Relaxed structures from a DFT study of these cases:
- an O vacancy with added N near the interface of amorphous HfO2 on amorphous In2O3
- an O vacancy near the interface of amorphous HfO2 on amorphous In2O3

They can include metastable forms and reference structures, such as a clean host or a free molecule. Learned potentials proposed many of the starting structures, and made any amorphous part.

A periodic cell (Hf40In52NO157, net moment 1 μB), relaxed in r2SCAN:
250
Lattice="11 0 0 0 11 0 0 0 26.2338" pbc="T T T"
O 10.901 9.493 0.027
Hf 5.466 5.563 0.244
Hf 7.713 8.171 0.223
O 5.869 9.499 0.227
O 9.525 7.159 0.272
O 10.963 4.577 0.434
O 1.082 0.843 0.549
O 3.799 6.546 0.53
In 9.837 0.227 0.631
O 7.747 0.855 0.733
In 1.75 5.723 0.72
O 2.711 3.704 0.982
O 2.81 9.704 1.13
In 5.739 0.369 1.369
In 0.766 2.894 1.372
In 4.348 8.343 1.48
O 3.79 1.302 1.58
O 6.43 7.286 1.66
O 8.661 9.323 1.695
O 9.913 1.983 1.872
In 10.699 8.361 1.931
In 7.946 2.876 2.003
O 5.534 4.657 2.014
O 1.492 7.325 2.149
In 2.139 0.174 2.458
O 6.112 2.05 2.615
In 4.199 3.103 2.68
O 1.034 4.806 2.891
O 8.271 4.779 2.867
O 0.181 10.236 3.076
O 5.577 10.146 3.164
O 1.368 1.977 3.263
In 7.419 9.133 3.331
In 6.513 5.91 3.377
O 4.228 7.503 3.436
In 10.131 5.321 3.578
In 2.347 6.472 3.841
O 10.038 7.447 3.756
In 10.29 1.422 3.894
O 8.259 2.031 4.07
O 3.513 4.513 4.181
In 6.339 0.953 4.528
O 7.144 7.514 4.517
O 2.659 10.562 4.486
O 4.34 1.982 4.622
In 1.595 3.606 4.641
O 10.449 3.433 4.76
In 4.2 9.047 4.868
O 7.887 10.438 4.872
In 0.788 9.608 5.044
O 6.417 4.923 5.318
O 2.229 8.064 5.355
In 8.312 3.529 5.56
O 9.197 5.47 5.643
O 1.312 5.577 5.601
In 8.991 7.514 5.632
O 10.697 0.495 5.699
In 4.783 3.671 5.825
In 3.19 0.863 6.116
O 5.077 10.656 6.123
O 6.672 2.35 6.205
O 1.832 2.545 6.421
O 10.365 8.908 6.48
O 4.638 7.871 6.649
In 8.986 10.559 6.62
In 6.093 6.314 6.916
In 10.765 4.9 6.959
In 2.631 6.702 7.04
O 7.578 7.879 7.152
O 4.22 5.184 7.261
In 0.317 1.611 7.536
O 4.205 2.282 7.482
O 9.597 3.126 7.467
O 1.858 10.867 7.583
In 6.01 1.275 7.842
In 5.745 9.282 7.821
O 7.42 10.668 7.995
O 1.541 4.951 8.185
O 10.108 6.482 8.196
O 10.128 0.113 8.409
In 0.387 9.268 8.549
In 3.011 3.592 8.572
O 7.247 5.22 8.566
O 1.697 7.66 8.635
In 8.336 7.183 9.026
O 4.73 10.866 8.998
O 6.026 7.572 9.164
O 1.497 2.159 9.377
In 8.479 3.549 9.351
In 2.695 0.305 9.537
O 6.814 2.187 9.513
In 0.605 6.04 9.687
O 9.579 8.839 9.718
In 8.675 10.917 9.969
O 10.196 4.479 10.105
In 5.833 5.412 10.131
O 4.228 4.114 10.168
O 1.376 9.957 10.426
O 9.302 1.904 10.705
O 6.81 10.272 10.737
In 5.632 1.03 10.856
O 3.836 7.661 10.911
In 0.236 2.897 11.035
In 5.957 8.422 11.068
O 7.878 7.244 11.203
O 3.624 1.013 11.299
O 7.354 4.392 11.39
O 1.565 4.646 11.438
O 0.528 7.12 11.473
N 4.662 6.684 11.76
In 9.73 8.295 11.808
In 2.065 8.555 11.77
In 3.518 4.89 12.041
O 9.085 10.308 12.071
In 8.222 2.7 12.458
O 6.708 1.293 12.583
O 0.912 1.634 12.717
In 7.836 5.817 12.837
O 10.111 3.758 12.904
In 0.252 5.502 12.982
In 3.013 1.912 13.053
O 4.479 3.348 13.121
O 5.958 8.886 13.071
O 0.261 9.041 13.321
In 7.305 10.427 13.325
O 9.542 6.841 13.399
In 10.542 10.991 13.366
O 3.163 8.768 13.517
O 9.274 1.579 14.038
O 3.874 5.671 14.132
O 1.534 3.97 14.183
Hf 4.742 7.612 14.184
O 7.267 3.583 14.284
O 6.406 6.109 14.292
O 3.746 0.751 14.567
Hf 0.121 2.651 14.628
O 8.768 9.336 14.728
Hf 5.309 4.153 14.827
O 0.718 6.397 14.834
In 2.328 10.194 14.801
O 0.644 0.53 15.124
O 6.96 0.371 15.232
Hf 10.427 8.021 15.185
Hf 2.382 5.465 15.571
O 5.884 8.293 15.626
Hf 7.971 2.212 15.668
O 9.713 3.64 15.712
O 1.172 8.823 15.808
O 3.543 3.729 15.933
O 9.071 6.502 16.145
O 3.343 7.167 16.129
Hf 4.914 0.549 16.295
O 5.905 2.576 16.283
Hf 7.035 6.893 16.381
O 3.681 9.899 16.469
O 9.25 0.826 16.625
O 0.934 2.467 16.596
O 5.73 5.301 16.596
Hf 8.163 10.095 16.571
O 9.96 9.096 16.983
Hf 9.358 4.793 17.299
Hf 0.173 0.794 17.442
O 1.831 5.042 17.446
Hf 2.439 8.499 17.355
O 8.056 3.239 17.52
O 6.323 10.797 17.538
O 7.469 8.407 17.608
O 3.674 1.215 17.709
Hf 2.6 3.083 17.694
Hf 6.258 4.011 18.006
O 0.786 7.408 18.135
O 1.331 10.269 18.11
O 7.598 5.667 18.226
O 4.417 3.526 18.558
O 10.62 4.479 18.767
O 8.577 10.249 18.841
O 1.505 1.649 18.96
O 10.097 1.551 19.045
Hf 10.264 8.637 18.977
Hf 6.601 9.644 19.136
O 3.199 8.973 19.259
Hf 2.929 0.094 19.405
Hf 1.274 5.809 19.375
O 5.836 7.84 19.489
O 3.22 6.209 19.648
O 2.142 3.854 19.675
O 9.084 7.28 19.827
O 4.978 10.698 19.911
Hf 0.239 2.941 20.131
O 6.183 4.469 20.089
Hf 7.177 6.415 20.224
Hf 8.973 0.562 20.435
O 10.56 9.988 20.427
Hf 4.117 3.675 20.534
O 7.232 1.783 20.58
O 0.511 7.521 20.623
Hf 4.054 7.632 20.605
O 3.691 1.696 20.778
O 7.218 10.233 21.054
O 0.314 4.954 21.17
O 2.011 10.72 21.247
O 9.599 2.494 21.333
O 8.479 5.15 21.273
Hf 5.646 0.769 21.519
O 5.527 6.6 21.59
Hf 7.494 3.48 21.806
Hf 9.919 6.569 21.845
Hf 0.912 9.118 21.846
O 1.103 2.477 21.991
O 3.228 4.72 21.986
O 7.854 7.597 21.973
O 5.407 2.852 22.132
O 2.807 8.01 22.142
O 9.298 0.155 22.405
O 10.042 8.545 22.69
O 4.292 10.926 22.731
Hf 2.516 1.079 22.823
Hf 8.061 9.566 22.897
Hf 1.334 4.465 23.017
O 6.529 4.747 23.218
O 0.616 6.459 23.223
Hf 10.259 1.789 23.28
Hf 6.615 6.758 23.417
O 6.805 0.288 23.515
O 8.236 2.733 23.482
Hf 4.487 4.395 23.601
O 6.192 8.792 23.641
O 0.84 0.556 23.77
O 3.033 2.822 23.81
O 9.146 6.293 23.88
O 1.194 9.002 23.905
O 10.769 3.668 24.003
O 4.679 6.392 24.124
Hf 2.677 7.287 24.122
O 2.541 5.221 24.467
Hf 5.069 10.293 24.535
Hf 10.483 7.867 24.725
O 8.594 9.028 24.821
O 3.164 0.438 24.859
O 9.41 1.117 25.022
O 3.561 8.92 24.954
Hf 7.473 1.754 25.088
In 9.4 4.762 25.328
O 4.986 3.885 25.504
O 6.952 6.532 25.477
O 5.511 1.139 25.562
O 1.262 7.295 25.641
Hf 1.817 10.118 25.587
In 3.57 2.259 25.87
O 7.887 3.544 26.141

A periodic cell (Hf40In52NO157, charge +4, net moment 1 μB), relaxed in r2SCAN:
250
Lattice="11 0 0 0 11 0 0 0 26.2338" pbc="T T T"
O 10.911 9.504 0.044
Hf 5.382 5.525 0.143
Hf 7.739 8.24 0.225
O 9.531 7.225 0.335
O 5.854 9.53 0.26
O 1.12 0.824 0.538
O 10.958 4.593 0.503
In 9.79 0.208 0.607
In 1.796 5.703 0.647
O 7.719 0.912 0.742
O 3.817 6.573 0.687
O 2.717 3.708 0.984
In 0.767 2.823 1.228
O 2.739 9.61 1.214
In 5.745 0.414 1.379
In 4.429 8.403 1.541
O 3.802 1.313 1.582
O 8.672 9.449 1.711
O 9.933 1.955 1.835
O 5.585 4.708 1.946
O 6.577 7.543 1.879
In 7.973 2.862 1.966
In 10.632 8.459 1.962
O 1.502 7.422 2.187
In 2.15 0.215 2.449
O 6.115 2.114 2.643
In 4.21 3.176 2.645
O 8.383 4.767 2.805
O 1.167 5.197 2.862
O 0.216 10.283 3.125
O 1.401 2.099 3.203
In 6.693 5.911 3.237
O 5.581 10.228 3.204
In 7.389 9.124 3.338
In 10.193 5.393 3.541
O 4.28 7.686 3.557
O 10.019 7.499 3.775
In 10.343 1.469 3.859
In 2.495 6.591 3.924
O 8.305 2.046 4.065
O 3.544 4.654 4.182
In 6.344 1.023 4.514
O 2.643 10.682 4.508
O 4.246 2.166 4.586
O 10.541 3.519 4.621
In 1.662 3.698 4.614
O 7.23 7.486 4.609
O 7.846 10.427 4.887
In 4.233 9.289 4.951
In 0.829 9.691 5.103
O 6.468 4.965 5.154
O 2.29 8.157 5.439
In 8.329 3.571 5.497
O 9.261 5.46 5.648
O 1.344 5.641 5.624
O 10.642 0.507 5.679
In 9.114 7.493 5.749
In 4.851 3.789 5.788
In 3.167 1.033 6.093
O 5.081 10.993 6.054
O 6.674 2.453 6.195
In 6.128 6.732 6.3
O 1.739 2.65 6.483
O 10.416 8.93 6.516
In 8.943 10.532 6.606
O 4.747 8.236 6.758
In 10.802 4.86 6.978
O 4.454 5.505 7.12
In 2.595 6.769 7.078
O 9.628 3.032 7.338
O 7.644 7.823 7.299
In 0.25 1.5 7.507
O 4.223 2.509 7.461
O 1.861 10.955 7.522
In 5.921 1.246 7.727
O 7.39 10.681 7.996
O 1.591 5.002 8.161
O 10.166 6.501 8.2
In 5.864 9.195 8.309
O 10.076 10.991 8.44
O 7.406 4.978 8.487
In 2.714 3.369 8.571
In 0.248 9.105 8.628
O 1.736 7.66 8.722
O 4.596 10.893 8.927
In 5.439 5.244 9.039
In 8.309 6.881 9.135
In 8.479 3.286 9.175
O 5.971 7.274 9.325
O 1.301 2.05 9.409
In 2.558 0.227 9.549
O 6.722 2.037 9.5
In 0.628 5.967 9.729
O 9.461 8.693 9.771
O 10.176 4.349 9.898
O 3.921 4.316 9.964
In 8.545 10.724 9.955
O 1.339 9.837 10.449
O 6.566 9.767 10.427
In 5.523 0.686 10.742
O 9.21 1.812 10.694
In 0.122 2.918 11.067
O 3.544 1.112 11.221
N 6.169 4.882 11.304
In 5.929 7.87 11.34
O 7.274 4.285 11.384
O 7.953 6.958 11.395
O 3.837 7.174 11.396
O 1.56 4.609 11.461
O 0.519 7.092 11.474
In 2.12 8.46 11.808
In 3.592 5.176 11.892
In 9.696 8.22 11.865
O 8.926 10.229 12.055
O 6.621 0.946 12.433
In 8.093 2.397 12.417
O 0.819 1.75 12.732
O 9.824 4.027 12.795
In 2.983 2.114 12.963
In 0.356 5.518 13.033
O 4.357 3.645 13.086
In 8.222 5.494 13.161
O 5.862 8.697 13.208
O 0.24 9.089 13.292
In 10.446 10.988 13.326
In 7.24 10.205 13.445
O 9.684 6.905 13.544
O 3.143 9.018 13.502
O 9.271 1.62 13.985
O 7.187 3.468 14.059
O 1.464 4.018 14.24
O 4.067 6.034 14.196
O 3.635 0.99 14.558
O 6.808 5.975 14.553
Hf 0.096 2.654 14.696
Hf 5.355 4.33 14.811
O 0.9 6.534 14.78
Hf 4.517 8.088 14.759
O 8.814 9.374 14.755
In 2.249 10.394 14.782
O 0.524 0.556 15.099
O 6.93 0.417 15.186
Hf 10.517 8.083 15.187
Hf 7.945 2.267 15.649
O 9.634 3.711 15.637
Hf 2.467 5.534 15.588
O 6.2 8.418 15.801
O 1.253 8.874 15.781
O 3.574 3.833 15.895
O 3.903 9.767 16.03
Hf 4.915 0.63 16.196
O 5.915 2.663 16.219
O 9.278 6.573 16.29
O 3.378 7.211 16.353
Hf 7.19 6.865 16.454
O 9.167 0.921 16.585
O 0.865 2.448 16.602
Hf 8.126 10.153 16.573
O 5.708 5.389 16.669
O 10.121 9.519 16.991
Hf 9.397 4.779 17.341
Hf 0.108 0.716 17.436
O 1.771 5.067 17.403
O 8.036 3.266 17.5
Hf 2.302 8.526 17.467
O 6.239 10.717 17.47
O 3.673 1.191 17.613
Hf 2.569 3.11 17.668
O 7.866 8.394 17.751
O 1.594 10.413 17.913
Hf 6.237 4.039 18.008
O 7.651 5.656 18.247
O 0.679 7.502 18.169
O 4.397 3.476 18.54
O 10.626 4.459 18.81
O 8.459 10.411 18.822
O 1.515 1.675 18.94
Hf 9.938 8.624 18.853
O 10.112 1.528 19.051
Hf 6.557 9.681 19.144
O 3.227 9.03 19.258
Hf 2.951 0.153 19.41
Hf 1.227 5.827 19.423
O 5.857 7.835 19.44
O 3.172 6.262 19.617
O 2.135 3.886 19.654
O 9.078 7.178 19.919
O 4.988 10.766 19.898
Hf 0.252 2.918 20.148
O 6.135 4.494 20.085
Hf 7.157 6.409 20.266
O 10.504 9.885 20.276
Hf 8.94 0.603 20.441
Hf 4.09 3.678 20.519
O 7.213 1.793 20.595
Hf 4.053 7.642 20.595
O 0.535 7.412 20.706
O 3.666 1.712 20.8
O 7.191 10.22 21.067
O 0.308 4.906 21.213
O 1.947 10.726 21.214
O 9.592 2.483 21.337
O 8.448 5.13 21.32
Hf 5.639 0.777 21.55
O 5.508 6.642 21.63
Hf 7.478 3.474 21.831
Hf 0.863 9.089 21.78
Hf 9.911 6.529 21.873
O 1.09 2.451 22.01
O 3.21 4.73 21.993
O 7.835 7.585 22.014
O 5.387 2.863 22.146
O 2.802 8.01 22.127
O 9.338 0.111 22.375
O 10.034 8.517 22.683
O 4.27 10.891 22.721
Hf 2.487 1.04 22.824
Hf 8.063 9.552 22.891
Hf 1.327 4.428 23.053
Hf 10.254 1.758 23.282
O 6.519 4.743 23.26
O 0.576 6.407 23.308
O 6.789 0.294 23.493
O 8.245 2.733 23.486
Hf 6.627 6.749 23.471
Hf 4.476 4.36 23.575
O 6.219 8.777 23.711
O 0.829 0.54 23.805
O 3.001 2.804 23.81
O 9.091 6.299 23.947
O 1.184 8.978 23.877
O 10.783 3.619 24.066
Hf 2.665 7.285 24.09
O 4.682 6.346 24.208
O 2.529 5.217 24.52
Hf 5.059 10.283 24.531
Hf 10.486 7.862 24.735
O 8.634 9.069 24.832
O 3.159 0.393 24.869
O 9.371 1.088 25.01
O 3.559 8.889 24.966
Hf 7.447 1.761 25.071
In 9.412 4.729 25.333
O 4.962 3.82 25.477
O 5.499 1.124 25.55
O 6.899 6.593 25.595
Hf 1.818 10.056 25.58
O 1.294 7.342 25.677
In 3.554 2.215 25.854
O 7.883 3.548 26.128

A periodic cell (Hf40In52NO157, charge +2, net moment 1 μB), relaxed in r2SCAN:
250
Lattice="11 0 0 0 11 0 0 0 26.2338" pbc="T T T"
O 10.916 9.509 0.022
Hf 5.384 5.517 0.147
Hf 7.75 8.232 0.239
O 5.856 9.514 0.245
O 9.534 7.202 0.285
O 1.118 0.857 0.541
O 10.957 4.605 0.481
In 9.829 0.23 0.601
O 3.797 6.568 0.593
O 7.732 0.892 0.734
In 1.735 5.771 0.76
O 2.732 3.728 0.969
O 2.821 9.712 1.12
In 5.738 0.389 1.378
In 0.794 2.897 1.363
In 4.372 8.373 1.491
O 3.801 1.321 1.578
O 8.691 9.423 1.708
O 9.95 1.966 1.841
O 5.549 4.708 1.948
O 6.582 7.503 1.859
In 7.974 2.825 1.967
In 10.686 8.423 1.951
O 1.445 7.362 2.201
In 2.159 0.182 2.446
O 6.11 2.096 2.624
In 4.208 3.139 2.654
O 8.341 4.711 2.849
O 1.106 4.844 2.898
O 0.217 10.255 3.134
O 5.61 10.197 3.22
O 1.405 1.99 3.273
In 6.643 5.881 3.272
In 7.403 9.047 3.336
In 10.184 5.335 3.52
O 4.216 7.586 3.458
O 9.874 7.443 3.686
In 10.328 1.367 3.856
In 2.378 6.518 3.861
O 8.286 1.928 4.031
O 3.535 4.537 4.193
In 6.369 0.937 4.509
O 2.688 10.598 4.496
O 4.343 2.003 4.62
O 7.088 7.438 4.64
O 10.458 3.415 4.65
In 1.6 3.626 4.651
In 4.224 9.128 4.891
O 7.846 10.319 4.939
In 0.845 9.652 5.119
O 6.508 4.859 5.171
In 8.37 3.506 5.446
O 2.262 8.088 5.406
O 9.261 5.464 5.64
O 1.351 5.59 5.618
In 9.05 7.505 5.65
O 10.629 0.441 5.7
In 4.853 3.707 5.745
In 3.21 0.914 6.104
O 6.73 2.354 6.195
O 5.105 10.768 6.191
O 1.789 2.558 6.491
In 6.21 6.529 6.49
O 10.417 8.861 6.508
O 4.667 7.99 6.677
In 8.929 10.448 6.669
In 10.77 4.955 7.006
In 2.695 6.727 7.071
O 4.534 5.302 7.212
O 7.664 7.896 7.228
O 9.675 3.049 7.331
In 0.243 1.454 7.491
O 4.261 2.478 7.491
O 1.893 10.902 7.531
In 5.95 1.218 7.736
In 5.75 9.231 8.04
O 7.383 10.691 8.131
O 1.581 5.005 8.15
O 10.126 6.525 8.313
O 7.428 5.063 8.422
O 10.085 10.957 8.447
In 2.632 3.317 8.492
In 0.254 9.048 8.621
O 1.762 7.625 8.693
In 5.547 4.416 8.958
O 4.662 10.894 9.002
In 8.578 3.369 9.128
In 8.225 7.015 9.153
O 6.077 7.571 9.286
O 1.275 1.989 9.407
O 6.529 2.445 9.405
In 2.579 0.197 9.564
In 0.659 5.98 9.753
O 9.462 8.736 9.814
O 10.258 4.33 9.916
O 3.841 4.127 9.983
In 8.587 10.732 10.021
O 1.354 9.803 10.432
O 9.13 1.869 10.636
In 5.518 0.874 10.768
O 6.642 10.041 10.887
In 0.169 2.884 11.07
N 6.107 5.043 11.188
O 3.52 1.11 11.252
In 5.879 7.989 11.29
O 7.178 4.441 11.445
O 7.933 7.061 11.448
O 3.819 7.208 11.393
O 1.565 4.637 11.492
O 0.51 7.113 11.499
In 3.624 5.195 11.797
In 2.117 8.474 11.835
In 9.715 8.273 11.9
O 8.996 10.307 12.104
In 8.167 2.561 12.43
O 6.577 1.265 12.471
O 0.841 1.833 12.788
O 9.738 4.13 12.762
In 2.984 2.174 12.963
In 0.344 5.54 13.044
O 4.362 3.707 13.083
In 8.174 5.639 13.157
O 5.882 8.681 13.244
In 7.117 10.344 13.208
O 0.293 9.107 13.341
O 3.178 9.013 13.516
O 9.702 6.952 13.58
In 10.285 10.896 13.619
O 9.286 1.701 14.004
O 7.202 3.558 14.124
O 4.087 6.066 14.241
O 1.442 4.079 14.284
O 3.631 1.014 14.545
O 6.773 6.055 14.582
Hf 0.123 2.672 14.72
O 8.876 9.445 14.712
In 2.262 10.399 14.746
Hf 5.354 4.367 14.814
O 0.914 6.563 14.8
Hf 4.565 8.102 14.769
O 6.926 0.411 15.117
O 0.553 0.578 15.163
Hf 10.547 8.081 15.223
Hf 7.936 2.28 15.639
Hf 2.485 5.566 15.594
O 9.651 3.727 15.652
O 6.24 8.464 15.848
O 1.275 8.91 15.8
O 3.574 3.847 15.896
O 3.917 9.789 16.026
Hf 4.915 0.649 16.177
O 5.911 2.659 16.227
O 9.268 6.585 16.303
O 3.398 7.234 16.386
Hf 7.184 6.876 16.486
Hf 8.103 10.143 16.518
O 9.16 0.911 16.556
O 0.868 2.469 16.629
O 5.707 5.392 16.694
O 10.114 9.52 16.977
Hf 9.397 4.786 17.341
Hf 0.106 0.722 17.442
O 1.782 5.085 17.406
O 6.257 10.759 17.45
O 8.041 3.267 17.5
Hf 2.313 8.54 17.477
O 3.659 1.194 17.597
Hf 2.574 3.127 17.666
O 7.883 8.412 17.76
Hf 6.243 4.032 18.014
O 1.571 10.417 17.952
O 0.674 7.514 18.151
O 7.652 5.656 18.26
O 4.407 3.46 18.541
O 10.634 4.473 18.8
Hf 9.934 8.644 18.847
O 8.466 10.434 18.807
O 1.518 1.689 18.949
O 10.107 1.554 19.04
Hf 6.567 9.708 19.124
O 3.248 9.06 19.258
Hf 2.955 0.171 19.409
Hf 1.232 5.843 19.412
O 5.867 7.859 19.424
O 2.147 3.903 19.644
O 3.167 6.309 19.587
O 9.077 7.196 19.91
O 5.004 10.799 19.88
Hf 0.257 2.934 20.143
O 6.132 4.5 20.085
Hf 7.154 6.425 20.267
O 10.497 9.905 20.273
Hf 8.947 0.614 20.433
Hf 4.103 3.667 20.519
O 7.218 1.804 20.582
Hf 4.059 7.662 20.591
O 0.534 7.429 20.689
O 3.657 1.713 20.809
O 7.198 10.229 21.052
O 0.315 4.92 21.193
O 1.945 10.732 21.208
O 9.595 2.495 21.33
O 8.456 5.135 21.296
Hf 5.652 0.78 21.554
O 5.512 6.662 21.611
Hf 7.482 3.483 21.823
Hf 0.869 9.096 21.778
Hf 9.909 6.538 21.863
O 1.092 2.462 21.996
O 3.22 4.737 21.954
O 7.837 7.592 22.002
O 5.394 2.859 22.137
O 2.799 8.012 22.116
O 9.334 0.125 22.37
O 10.032 8.53 22.668
O 4.273 10.888 22.703
Hf 2.496 1.054 22.814
Hf 8.064 9.561 22.886
Hf 1.327 4.44 23.036
O 6.515 4.76 23.223
Hf 10.252 1.774 23.281
O 0.564 6.417 23.286
O 6.788 0.303 23.478
O 8.233 2.732 23.477
Hf 6.638 6.759 23.475
Hf 4.466 4.386 23.563
O 6.212 8.791 23.677
O 0.831 0.56 23.796
O 3 2.82 23.788
O 9.076 6.301 23.917
O 1.186 8.994 23.864
O 10.769 3.644 24.034
Hf 2.666 7.292 24.098
O 4.695 6.365 24.181
O 2.556 5.227 24.449
Hf 5.06 10.287 24.527
Hf 10.488 7.872 24.722
O 3.166 0.426 24.834
O 8.617 9.062 24.818
O 3.561 8.91 24.938
O 9.371 1.092 24.999
Hf 7.447 1.767 25.079
In 9.416 4.756 25.338
O 4.974 3.823 25.451
O 5.503 1.121 25.553
O 6.9 6.587 25.582
O 1.285 7.328 25.646
Hf 1.818 10.103 25.568
In 3.537 2.236 25.855
O 7.888 3.548 26.123

A periodic cell (Hf40In52NO157, charge +3), relaxed in r2SCAN:
250
Lattice="11 0 0 0 11 0 0 0 26.2338" pbc="T T T"
O 10.92 9.511 0.03
Hf 5.388 5.507 0.147
Hf 7.753 8.232 0.242
O 9.536 7.206 0.296
O 5.852 9.511 0.264
O 1.123 0.856 0.548
O 10.941 4.607 0.522
In 9.823 0.225 0.6
O 3.8 6.553 0.607
O 7.73 0.895 0.741
In 1.736 5.767 0.757
O 2.731 3.726 0.975
O 2.822 9.714 1.127
In 5.739 0.387 1.386
In 0.798 2.884 1.358
In 4.366 8.366 1.479
O 3.807 1.323 1.589
O 8.696 9.428 1.716
O 9.955 1.957 1.848
O 6.6 7.503 1.876
In 10.69 8.422 1.948
In 7.979 2.816 1.971
O 5.556 4.703 1.955
O 1.45 7.365 2.202
In 2.164 0.18 2.45
O 6.117 2.092 2.64
In 4.214 3.138 2.661
O 8.334 4.679 2.918
O 1.129 4.859 2.92
O 0.229 10.249 3.151
O 5.622 10.201 3.246
O 1.417 1.991 3.28
In 6.638 5.881 3.281
In 7.409 9.038 3.337
In 10.196 5.331 3.507
O 4.225 7.583 3.457
O 9.875 7.433 3.683
In 10.343 1.36 3.858
In 2.385 6.517 3.859
O 8.3 1.905 4.042
O 3.55 4.53 4.209
In 6.385 0.931 4.513
O 2.704 10.595 4.504
O 4.356 1.997 4.636
O 10.468 3.415 4.64
In 1.606 3.628 4.661
O 7.091 7.433 4.654
In 4.242 9.124 4.888
O 7.857 10.297 4.953
In 0.864 9.649 5.126
O 6.511 4.86 5.186
In 8.382 3.517 5.42
O 2.28 8.084 5.409
O 1.37 5.59 5.64
In 9.054 7.502 5.64
O 10.646 0.436 5.705
O 9.287 5.464 5.663
In 4.865 3.702 5.757
In 3.221 0.915 6.104
O 6.746 2.355 6.197
O 5.12 10.757 6.201
O 1.801 2.564 6.502
In 6.23 6.512 6.515
O 10.424 8.852 6.502
O 4.684 7.978 6.677
In 8.947 10.449 6.668
In 10.784 4.957 7.036
In 2.71 6.723 7.071
O 4.548 5.291 7.236
O 7.678 7.896 7.234
O 9.693 3.034 7.315
In 0.261 1.447 7.493
O 4.27 2.47 7.5
O 1.915 10.906 7.518
In 5.96 1.214 7.728
In 5.767 9.225 8.034
O 7.393 10.69 8.129
O 1.611 5.006 8.162
O 10.164 6.557 8.333
O 7.466 5.056 8.372
O 10.096 10.942 8.441
In 2.654 3.316 8.511
In 0.226 9 8.627
O 1.78 7.63 8.684
In 5.563 4.413 8.983
O 4.67 10.885 8.988
In 8.588 3.359 9.102
In 8.236 7.004 9.148
O 6.078 7.554 9.279
O 1.294 1.977 9.403
O 6.549 2.437 9.397
In 2.579 0.17 9.554
O 10.297 4.306 9.844
In 0.698 5.98 9.769
O 9.438 8.737 9.819
O 3.841 4.088 10.036
In 8.591 10.729 10.022
O 1.327 9.799 10.413
O 9.146 1.859 10.609
In 5.521 0.858 10.751
O 6.634 10.026 10.874
N 6.062 5.142 11.041
In 0.185 2.893 11.054
O 3.526 1.072 11.239
In 5.84 7.965 11.286
O 7.916 7.024 11.422
O 3.754 7.256 11.363
O 7.027 4.531 11.504
O 1.555 4.672 11.492
O 0.47 7.121 11.493
In 3.614 5.248 11.823
In 9.675 8.262 11.907
In 2.061 8.501 11.867
O 8.978 10.306 12.107
O 6.593 1.28 12.435
In 8.196 2.558 12.407
O 9.687 4.159 12.669
O 0.872 1.871 12.77
In 3.011 2.174 12.934
In 0.308 5.545 13.043
O 4.379 3.719 13.05
In 8.129 5.629 13.188
O 5.878 8.672 13.231
In 7.094 10.346 13.197
O 0.274 9.095 13.326
O 3.173 9.027 13.519
O 9.667 6.944 13.584
In 10.254 10.87 13.649
O 9.306 1.71 13.982
O 7.205 3.56 14.097
O 4.057 6.067 14.211
O 1.42 4.1 14.278
O 3.643 1.025 14.529
O 6.729 6.06 14.598
Hf 0.142 2.662 14.722
O 8.873 9.438 14.711
Hf 5.342 4.367 14.815
O 0.896 6.571 14.791
Hf 4.559 8.105 14.768
In 2.271 10.412 14.759
O 6.929 0.413 15.097
O 0.556 0.574 15.145
Hf 10.537 8.076 15.236
Hf 7.94 2.285 15.621
O 9.658 3.731 15.626
Hf 2.468 5.57 15.586
O 6.239 8.473 15.841
O 1.268 8.915 15.794
O 3.565 3.852 15.88
O 3.922 9.795 16.023
Hf 4.915 0.657 16.177
O 5.912 2.666 16.205
O 9.25 6.584 16.297
O 3.392 7.237 16.372
O 9.163 0.913 16.536
Hf 7.168 6.88 16.503
Hf 8.097 10.144 16.52
O 0.871 2.459 16.625
O 5.693 5.389 16.704
O 10.107 9.519 16.978
Hf 9.397 4.784 17.33
O 1.775 5.085 17.399
O 6.261 10.772 17.445
Hf 0.1 0.723 17.451
O 8.041 3.269 17.477
Hf 2.305 8.54 17.476
O 3.653 1.198 17.588
Hf 2.572 3.129 17.669
O 7.874 8.417 17.761
O 1.567 10.418 17.948
Hf 6.245 4.032 18.017
O 0.666 7.514 18.141
O 7.654 5.652 18.262
O 4.407 3.458 18.536
O 10.628 4.473 18.795
O 8.464 10.439 18.805
O 1.514 1.692 18.949
Hf 9.932 8.647 18.855
O 10.1 1.559 19.039
Hf 6.564 9.714 19.126
O 3.244 9.063 19.253
Hf 2.951 0.172 19.41
Hf 1.226 5.845 19.409
O 5.865 7.863 19.424
O 2.145 3.906 19.641
O 3.159 6.314 19.581
O 9.066 7.205 19.915
O 5 10.804 19.878
Hf 0.253 2.938 20.145
O 6.127 4.502 20.084
Hf 7.149 6.427 20.273
O 10.495 9.913 20.275
Hf 8.944 0.615 20.437
Hf 4.101 3.669 20.517
O 7.216 1.806 20.586
Hf 4.054 7.664 20.588
O 0.523 7.435 20.68
O 3.655 1.715 20.809
O 7.196 10.23 21.054
O 0.311 4.921 21.191
O 1.945 10.733 21.208
O 9.594 2.496 21.334
O 8.452 5.137 21.299
Hf 5.648 0.784 21.555
O 5.507 6.667 21.615
Hf 7.481 3.485 21.828
Hf 0.867 9.097 21.78
Hf 9.905 6.541 21.865
O 1.089 2.465 21.999
O 3.218 4.738 21.956
O 7.834 7.591 22.011
O 5.392 2.862 22.138
O 2.794 8.014 22.114
O 9.331 0.128 22.375
O 10.03 8.531 22.671
O 4.272 10.888 22.707
Hf 2.494 1.055 22.815
Hf 8.063 9.562 22.891
Hf 1.326 4.441 23.036
O 6.513 4.762 23.228
Hf 10.252 1.775 23.284
O 0.568 6.42 23.281
O 6.786 0.308 23.484
O 8.236 2.741 23.486
Hf 6.631 6.761 23.48
Hf 4.464 4.384 23.564
O 6.215 8.793 23.692
O 0.831 0.559 23.801
O 3 2.819 23.791
O 9.084 6.301 23.928
O 1.185 8.993 23.868
O 10.777 3.642 24.049
Hf 2.663 7.291 24.095
O 4.691 6.362 24.189
O 2.551 5.226 24.454
Hf 5.059 10.29 24.53
Hf 10.488 7.871 24.723
O 3.166 0.426 24.838
O 8.623 9.066 24.826
O 3.56 8.907 24.946
O 9.368 1.096 25.004
Hf 7.445 1.769 25.081
In 9.42 4.751 25.343
O 4.977 3.816 25.453
O 5.504 1.117 25.563
O 6.897 6.589 25.591
O 1.283 7.323 25.648
Hf 1.819 10.103 25.567
In 3.539 2.233 25.858
O 7.889 3.551 26.138
